Relaxed structures: amorphous Si50La34Al16 oxide

A learned potential made each cell by melting and quenching, and DFT then relaxed it at 0 K.

A cell of the glass, with its volume free (Al6La12O63Si18), relaxed in r2SCAN+rVV10:
99
Lattice="11.2019 0 0 0 11.2019 0 0 0 11.2019" pbc="T T T"
O 2.203 3.873 0.074
O 4.806 5.709 0.113
Si 6.351 6.026 0.38
O 9.479 7.064 0.383
Al 0.228 10.787 0.428
O 0.918 1.154 0.496
O 7.1 4.618 0.511
O 9.706 11.059 0.572
O 4.584 8.483 0.696
O 1.021 6.177 0.863
La 5.814 10.765 0.867
Al 1.466 2.622 1.143
O 9.053 2.371 1.394
Al 10.584 6.408 1.553
Si 9.119 0.756 1.742
O 6.416 6.791 1.837
O 5.786 1.815 1.899
O 3.052 2.291 1.897
La 2.136 8.437 1.903
O 9.597 5.098 2.147
Si 5.245 7.967 2.096
O 0.621 10.239 2.212
O 3.527 10.73 2.219
O 7.775 0.055 2.266
O 0.457 3.263 2.485
Al 9.904 3.426 2.596
O 6.11 9.182 2.71
Si 3.136 0.951 2.807
O 11.085 7.497 2.836
O 10.144 0.854 3.062
O 4.118 7.448 3.092
Si 0.335 0.067 3.383
Si 5.731 2.014 3.477
La 7.686 5.5 3.54
O 1.696 0.963 3.656
O 5.728 3.639 3.787
O 4.224 1.433 4.004
O 8.889 3.496 4.077
O 8.337 7.588 4.3
La 7.514 9.955 4.273
Si 0.45 7.211 4.354
O 1.882 7.97 4.363
O 6.692 1.279 4.585
O 0.499 5.611 4.582
La 1.434 3.664 4.678
O 3.462 4.849 4.863
O 0.014 10.645 4.865
Si 4.996 4.419 5.069
O 5.88 5.759 5.19
O 10.932 2.066 5.497
La 3.937 7.37 5.533
O 10.683 7.845 5.508
Si 9.095 7.724 5.744
O 5.709 9.781 5.772
Si 0.052 0.572 6.018
La 8.546 2.353 6.001
La 4.888 0.582 6.292
O 5.06 3.351 6.309
O 8.445 9.036 6.412
O 8.768 6.355 6.595
O 1.49 0.596 6.779
O 10 0.3 7.066
O 2.401 6.626 7.273
O 2.353 3 7.36
O 7.021 0.837 7.522
O 11.08 5.481 7.583
O 8.906 3.911 7.664
Si 9.461 5.417 7.726
O 5.156 7.562 7.674
Al 4.062 3.392 7.774
Si 1.607 1.714 8.013
La 6.667 9.197 7.988
Si 1.039 6.498 8.124
O 4.537 1.812 8.37
O 4.405 10.474 8.414
O 0.091 2.001 8.54
O 0.406 7.909 8.512
Si 10.28 0.716 8.649
O 4.363 4.503 9.018
Si 7.25 1.004 9.146
O 2.336 0.897 9.179
O 8.909 1.316 9.241
O 8.98 5.914 9.228
Si 3.928 0.561 9.26
La 3.978 6.72 9.338
O 10.928 10.701 9.409
O 1.62 5.813 9.54
O 9.096 8.561 9.486
Al 10.875 8.96 9.653
O 6.904 10.799 9.858
O 6.744 2.3 9.969
Si 8.682 7.199 10.228
La 8.809 3.571 10.449
O 7.031 7.066 10.466
O 10.902 4.314 10.748
O 4.346 0.814 10.779
Si 1.119 5.03 10.898
O 0.673 9.132 11.113
La 4.768 3.226 11.196

A cell of the glass, with its volume free (Al6La12O63Si18), relaxed in r2SCAN+rVV10:
99
Lattice="11.0949 0 0 0 11.0949 0 0 0 11.0949" pbc="T T T"
O 6.085 0.172 0.102
Al 2.037 5.159 0.113
Si 8.666 6.134 0.055
O 7.037 6.3 0.062
Al 5.033 4.128 0.174
O 9.255 7.66 0.173
O 3.781 5.362 0.358
O 2.946 0.387 0.634
Si 5.86 9.81 0.838
Si 0.884 8.227 0.909
O 7.215 8.915 1.011
O 9.216 5.11 1.138
O 1.675 6.774 1.226
Al 3.831 1.746 1.296
O 9.678 1.96 1.314
O 0.993 4.236 1.275
O 2.098 9.238 1.295
O 0.471 0.265 1.543
Al 8.917 8.767 1.583
O 5.803 4.156 1.809
La 5.528 6.887 1.774
Si 2.011 10.795 1.757
O 10.794 8.419 1.996
O 9.071 10.493 2.02
Si 10.073 0.635 2.172
O 5.1 9.747 2.218
O 5.206 1.602 2.333
O 2.69 2.563 2.383
Si 1.744 3.81 2.65
Si 2.372 6.761 2.787
Si 5.941 2.908 2.89
La 9.421 3.82 2.988
O 3.725 7.533 2.979
O 2.586 5.167 3.157
O 8.784 7.942 3.246
O 2.49 10.979 3.248
O 7.463 2.557 3.312
O 10.094 1.137 3.714
O 1.283 7.339 3.789
Al 10.627 7.828 3.763
O 0.726 3.542 3.894
O 6.451 6.74 3.896
O 5.152 3.358 4.317
Si 7.538 7.853 4.359
O 10.346 6.156 4.497
O 6.936 9.32 4.515
La 4.325 9.817 4.466
La 7.852 0.344 4.595
La 1.235 1.145 4.817
O 10.739 9.115 4.982
O 8.332 4.622 5.057
O 5.587 0.866 5.197
Si 4.76 2.219 5.507
La 1.615 5.518 5.617
Si 9.204 5.855 5.611
O 8.211 7.174 5.726
O 2.092 9.959 5.679
O 3.194 1.918 5.752
La 6.078 5.126 5.99
Si 0.845 9.056 6.092
O 3.746 6.242 6.158
O 4.743 8.722 6.365
O 0.966 7.51 6.624
O 8.403 11.036 6.715
O 0.174 1.181 6.82
O 5.149 3.084 6.849
O 9.885 5.564 7.061
Si 4.282 7.427 7.183
O 2.098 4.249 7.557
O 0.357 9.707 7.594
O 7.587 4.107 7.743
O 5.694 6.708 7.746
Si 0.194 0.19 8.052
Si 8.559 10.411 8.153
O 8.8 8.811 8.324
Al 9.214 4.501 8.43
O 3.374 7.853 8.463
La 3.636 2.384 8.577
O 10.828 3.806 8.703
La 10.708 7.524 8.69
O 9.823 0.158 8.911
Si 1.225 4.403 8.877
O 4.52 0.172 9.01
O 6.437 1.846 9.018
O 7.138 10.449 9.017
Si 7.104 3.326 9.12
O 1.313 0.597 9.166
La 6.807 7.852 9.363
O 9.03 5.895 9.539
Si 6.016 0.397 9.586
O 8.61 3.202 9.743
O 1.192 5.811 9.716
O 5.966 4.228 9.802
La 2.944 9.622 9.759
O 1.91 3.491 10.051
La 10.774 2.165 10.469
O 0.719 8.534 10.452
O 5.066 8.873 10.792
O 4.269 2.597 10.943

A cell of the glass, with its volume free (Al5La13O63Si18), relaxed in r2SCAN+rVV10:
99
Lattice="11.2654 0 0 0 11.2654 0 0 0 11.2654" pbc="T T T"
La 2.253 1.668 0.281
Si 8.979 8.043 0.274
O 9.295 3.897 0.399
La 5.639 6.144 0.362
O 4.999 9.953 0.396
O 4.775 1.819 0.975
O 7.651 0.164 1.097
O 2.516 3.684 1.197
O 11.186 2.274 1.512
Si 10.51 3.769 1.487
O 0.127 5.121 1.501
O 2.938 8.932 1.644
O 2.885 6.174 1.666
Si 4.555 9.281 1.784
O 7.418 5.334 1.855
O 9.125 7.945 1.858
La 0.674 7.277 2.099
O 5.484 7.956 2.122
Si 3.084 4.692 2.318
Al 5.209 2.719 2.388
O 4.697 4.402 2.423
O 6.984 2.81 2.682
O 2.427 0.788 2.792
O 9.512 3.707 2.826
Si 7.912 4.128 2.837
O 4.682 10.41 3.012
La 7.234 0.313 3.167
La 7.435 7.208 3.328
O 9.699 11.236 3.558
Si 3.746 0.361 3.66
O 2.287 4.525 3.705
O 4.831 1.61 3.753
La 0.463 1.626 3.876
O 10.83 8.743 4.136
O 7.324 9.434 4.09
O 7.879 4.808 4.329
O 10.244 6.267 4.521
O 1.516 7.129 4.585
Si 10.266 10.223 4.696
Al 2.328 5.58 5.086
Si 11.221 7.409 5.1
Al 9.437 4.848 5.21
O 3.336 11.207 5.182
O 10.537 3.443 5.31
O 0.291 10.972 5.304
Si 7.707 9.179 5.636
O 3.959 5.661 5.679
O 7.736 7.555 5.749
O 1.606 2.397 5.839
O 9.168 9.856 5.863
Si 0.569 3.533 6.331
O 1.217 4.994 6.275
La 1.941 9.585 6.435
O 0.014 7.876 6.61
O 6.567 9.762 6.599
O 8.88 5.171 6.831
La 3.631 1.534 7.026
O 7.57 0.907 7.057
Si 4.6 5.428 7.128
Al 7.721 6.427 7.122
O 6.185 5.64 7.214
O 4.299 3.903 7.723
Si 6.704 10.976 7.687
O 11.226 3.216 7.81
O 2.114 0.225 7.947
O 3.493 8.93 7.92
O 5.283 0.236 8.205
La 8.005 2.897 8.183
O 3.799 6.359 8.197
O 8.232 7.6 8.412
O 0.637 9.609 8.574
Si 4.136 7.819 8.825
O 0.606 5.663 8.926
La 10.763 7.724 8.929
O 5.746 7.907 9.013
O 7.327 10.094 9.025
Si 11.225 4.183 9.109
O 6.036 2.805 9.349
Si 4.574 3.441 9.346
O 9.619 4.497 9.318
Si 7.203 8.488 9.325
Si 1.368 10.875 9.259
O 3.473 2.269 9.528
O 8.337 1.448 9.841
O 0.45 0.663 10.062
O 4.362 4.695 10.336
O 7.309 5.21 10.297
O 0.723 3.533 10.351
O 3.625 7.658 10.374
O 2.401 10.403 10.447
La 5.963 0.62 10.683
Si 8.843 5.081 10.651
La 2.112 5.447 10.742
O 9.784 9.202 10.778
O 9.53 6.563 10.943
O 7.429 8.128 10.93
La 9.669 0.473 11.205
O 1.107 7.777 11.167
Al 2.561 8.831 11.185

A cell of the glass, with its volume free (Al6La12O63Si18), relaxed in r2SCAN+rVV10:
99
Lattice="11.2631 0 0 0 11.2631 0 0 0 11.2631" pbc="T T T"
Si 4.922 5.141 0.003
O 3.684 9.397 0.046
O 3.59 4.184 0.163
Si 10.78 3.851 0.42
La 5.08 0.109 0.463
O 8.249 8.604 0.522
O 2.564 1.147 0.585
Si 8.255 0.851 0.659
La 1.956 6.613 0.662
Si 9.572 9.571 0.691
O 0.755 2.881 0.841
O 7.187 11.094 1.333
La 7.969 5.93 1.413
O 5.686 5.017 1.462
O 9.756 4.202 1.62
Si 1.425 1.635 1.65
O 0.403 0.428 1.938
O 1.795 8.591 1.937
O 8.918 1.549 1.981
O 9.717 9.837 2.255
O 4.56 1.627 2.486
Al 9.358 3.004 2.844
La 4 3.883 2.76
O 2.057 5.469 2.821
O 2.823 10.834 2.949
O 1.941 2.338 3.034
O 8.607 7.242 3.052
O 5.317 10.503 3.107
Al 10.86 10.752 3.195
Si 2.124 9.367 3.298
Si 4.196 0.324 3.41
O 7.917 3.784 3.494
La 7.484 10.973 3.596
O 10.705 2.737 3.86
O 0.787 9.837 4.063
Si 0.946 2.59 4.408
Si 1.697 5.565 4.423
Si 8.265 7.703 4.531
O 3.018 8.677 4.462
O 9.732 11.035 4.526
O 5.406 3.538 4.716
O 7.298 8.971 4.714
Si 7.074 3.398 4.797
O 1.567 4.008 4.933
O 0.519 6.513 4.936
O 4.113 0.823 4.969
O 6.998 1.74 5.024
O 3.101 6.083 5.103
O 9.709 8.361 5.276
O 1.173 1.364 5.373
O 7.773 6.465 5.422
Al 5.288 1.936 5.59
Si 3.429 7.588 5.639
Si 9.773 10.024 5.795
O 4.94 7.771 5.995
O 7.544 4.067 6.183
Al 10.707 7.111 6.173
La 2.102 10.833 6.377
O 11.146 10.238 6.605
O 9.753 5.7 6.695
Si 8.107 5.526 6.822
O 8.568 10.226 6.825
O 2.397 7.984 6.881
La 6.439 8.87 7.185
O 5.399 2.025 7.32
O 4.889 10.713 7.532
O 7.2 6.563 7.805
O 10.85 7.764 7.791
O 2.925 1.234 7.895
Si 4.499 0.875 8.139
O 8.302 4.599 8.426
O 9.538 1.488 8.474
Si 2.471 8.149 8.547
La 10.257 10.035 8.739
La 7.447 2.531 8.753
O 0.465 3.35 8.783
O 4.083 8.134 8.838
O 1.773 9.632 8.805
La 10.598 5.817 9.031
O 8.252 8.933 9.131
Si 10.747 2.145 9.31
Al 7.297 5.831 9.443
O 1.737 7.058 9.527
O 4.728 1.28 9.7
O 0.5 0.954 9.815
La 2.458 2.585 9.824
O 5.966 4.745 10.065
O 6.494 7.273 10.342
Si 7.369 8.658 10.411
O 6.055 9.608 10.424
O 8.727 5.995 10.534
Al 4.747 8.231 10.451
O 9.969 2.983 10.559
O 7.402 1.731 10.9
O 10.821 8.987 11.112
La 1.616 10.236 11.148
O 0.234 5.199 11.188
O 4.245 6.653 11.24
O 9.298 11.04 11.187

A cell of the glass, with its volume free (Al6La12O63Si18), relaxed in r2SCAN+rVV10:
99
Lattice="11.2001 0 0 0 11.2001 0 0 0 11.2001" pbc="T T T"
O 9.901 2.945 0.081
Al 5.358 10.706 0.218
O 7.416 3.075 0.508
La 9.955 7.165 0.533
O 5.161 6.743 0.594
La 3.102 1.522 0.823
Si 11.125 2.27 0.777
O 1.167 3.319 0.828
O 3.721 10.517 0.813
O 4.623 3.598 0.873
O 7.431 8.177 1.073
O 0.337 8.867 1.098
O 2.535 5.554 1.167
La 3.066 8.263 1.273
O 6.664 10.742 1.434
O 11.028 5.536 1.474
Si 1.209 4.773 1.682
O 10.724 1.696 2.225
Si 6.915 9.331 2.208
O 1.926 0.671 2.743
O 4.542 1.615 2.651
O 5.414 8.803 2.661
Si 0.221 9.062 2.692
La 6.725 1.841 2.833
La 3.967 4.464 3.087
O 10.216 7.992 3.119
O 1.526 4.219 3.171
Si 0.422 0.804 3.271
O 1.671 8.699 3.309
O 10.929 10.498 3.34
O 3.811 6.903 3.374
O 7.825 9.523 3.498
O 6.013 3.736 4.006
Si 4.937 7.907 3.965
O 6.217 7.007 4.431
O 5.992 0.233 4.52
La 3.698 0.378 4.511
O 8.584 0.895 4.527
O 0.135 6.172 4.64
Si 10.267 7.37 4.659
O 0.343 1.365 4.776
O 9.314 3.439 4.804
Al 7.519 10.672 4.797
O 3.206 2.739 4.894
O 4.223 8.836 5.059
La 0.321 3.923 5.21
O 8.781 7.019 5.184
La 2.16 7.544 5.333
Si 8.726 2.17 5.559
O 3.018 5.246 5.568
Si 7.257 6.675 5.61
O 10.956 8.496 5.598
Al 6.348 3.815 5.698
Si 3.386 3.769 6.114
La 10.724 10.722 6.109
O 7.24 2.402 6.246
O 7.304 5.166 6.152
O 8.19 10.115 6.303
O 1.841 10.363 6.362
O 4.893 3.634 6.718
O 9.676 1.728 6.81
O 6.899 7.435 6.978
O 3.902 0.569 7.17
O 2.206 3.378 7.204
O 10.927 5.488 7.383
Si 2.73 10.779 7.649
O 1.733 7.275 7.88
Si 7.738 9.955 7.891
O 6.147 9.669 8.076
La 5.673 1.718 8.196
La 8.78 6.428 8.344
Al 5.888 7.97 8.303
O 7.759 0.325 8.446
Al 9.093 1.447 8.447
O 4.348 7.12 8.356
O 3.234 9.429 8.393
Si 0.652 6.16 8.512
O 8.727 8.849 8.529
Si 1.865 3.417 8.799
Si 2.984 7.9 8.793
O 1.848 0.278 8.854
O 10.403 0.341 8.881
O 0.494 2.562 8.948
O 8.44 2.857 9.202
O 1.636 5.005 9.192
Si 0.543 0.994 9.437
O 5.688 3.655 9.507
O 10.869 6.876 9.571
O 3.033 2.897 9.738
O 6.77 7.174 9.699
O 2.682 7.535 10.308
La 4.005 5.215 10.369
O 8.701 5.21 10.479
Si 8.567 3.61 10.647
O 5.409 1.144 10.721
O 5.517 9.123 10.719
Al 5.822 2.87 11.034
O 0.592 1.044 11.079
Si 6.234 7.74 11.139

A cell of the glass, with its volume free (Al6La12O63Si18), relaxed in r2SCAN+rVV10:
99
Lattice="11.1492 0 0 0 11.1492 0 0 0 11.1492" pbc="T T T"
O 6.64 10.86 0.012
O 4.459 4.864 0.176
Si 7.89 4.524 0.299
O 2.371 3.437 0.419
O 7.841 7.82 0.364
La 0.045 3.801 0.544
O 10.163 10.342 0.505
O 8.845 3.306 0.802
O 4.649 0.959 1.129
O 0.038 1.678 1.429
Si 6.118 0.324 1.454
O 2.408 7.967 1.569
O 7.212 5.144 1.653
O 1.635 10.436 1.687
Al 11.146 11.137 1.744
La 3.127 5.611 1.794
O 7.41 1.249 1.863
O 10.494 7.894 1.996
La 8.341 9.212 1.958
La 2.654 1.862 2.476
O 6.061 10.253 2.541
Si 2.272 9.211 2.606
O 1.433 3.97 2.758
O 5.101 6.62 2.829
Si 6.58 5.983 2.924
O 4.149 3.693 3.048
O 10.164 10.618 3.122
La 8.198 2.998 3.193
O 10.085 4.333 3.215
O 0.809 6.273 3.518
Si 11.115 7.682 3.48
O 7.632 7.014 3.571
O 3.508 9.524 3.57
Si 0.402 4.681 3.805
O 1.146 8.79 3.754
O 6.402 4.686 3.958
O 1.013 0.794 4.116
Al 6.25 10.382 4.299
Si 4.851 4.252 4.377
O 7.736 9.514 4.377
Si 10.691 0.2 4.466
O 6.187 0.948 4.579
O 3.548 1.238 4.582
O 9.605 1.444 4.658
O 10.05 7.782 4.678
La 3.942 7.618 4.939
Al 8.338 7.968 4.91
O 3.946 5.337 5.164
Si 4.926 1.481 5.413
O 0.714 4.44 5.37
O 5.115 3.104 5.499
O 8.488 3.396 5.721
O 5.127 9.815 5.662
O 10.869 10.532 5.85
La 2.226 10.981 5.946
Si 9.076 1.912 6.14
O 7.147 5.595 6.501
O 2.44 8.463 6.545
O 7.906 0.938 6.566
O 8.139 8.103 6.644
O 4.487 1.096 6.939
Si 8.352 4.611 6.856
Al 0.26 4.988 6.969
O 9.74 5.39 6.989
O 10.276 1.975 7.173
O 5.388 7.812 7.15
Si 5.214 9.428 7.257
La 3.416 3.31 7.367
Al 6.973 7.046 7.44
La 10.055 9.131 7.648
O 1.636 1.301 7.745
O 1.128 6.236 7.863
O 0.87 3.703 7.991
Al 7.52 0.307 8.088
O 5.459 3.858 8.143
O 6.264 10.256 8.131
Si 0.349 2.184 8.24
O 8.119 3.736 8.22
Si 2.491 8.657 8.156
O 3.822 9.717 8.18
O 1.152 9.357 8.729
O 8.944 10.816 8.827
Si 6.711 3.318 8.926
O 6.831 1.643 9.091
O 7.391 6.899 9.077
O 2.946 4.785 9.243
Si 1.947 6.08 9.25
O 2.864 7.465 9.214
O 10.894 2.1 9.745
O 3.917 2.478 9.721
O 9.841 7.836 9.703
La 4.769 0.397 9.846
Si 8.476 7.102 10.233
Si 3.547 3.844 10.512
O 6.817 3.855 10.461
O 1.159 6.042 10.673
La 8.969 1.012 10.79
O 8.926 5.568 10.756
La 0.519 8.412 11.109
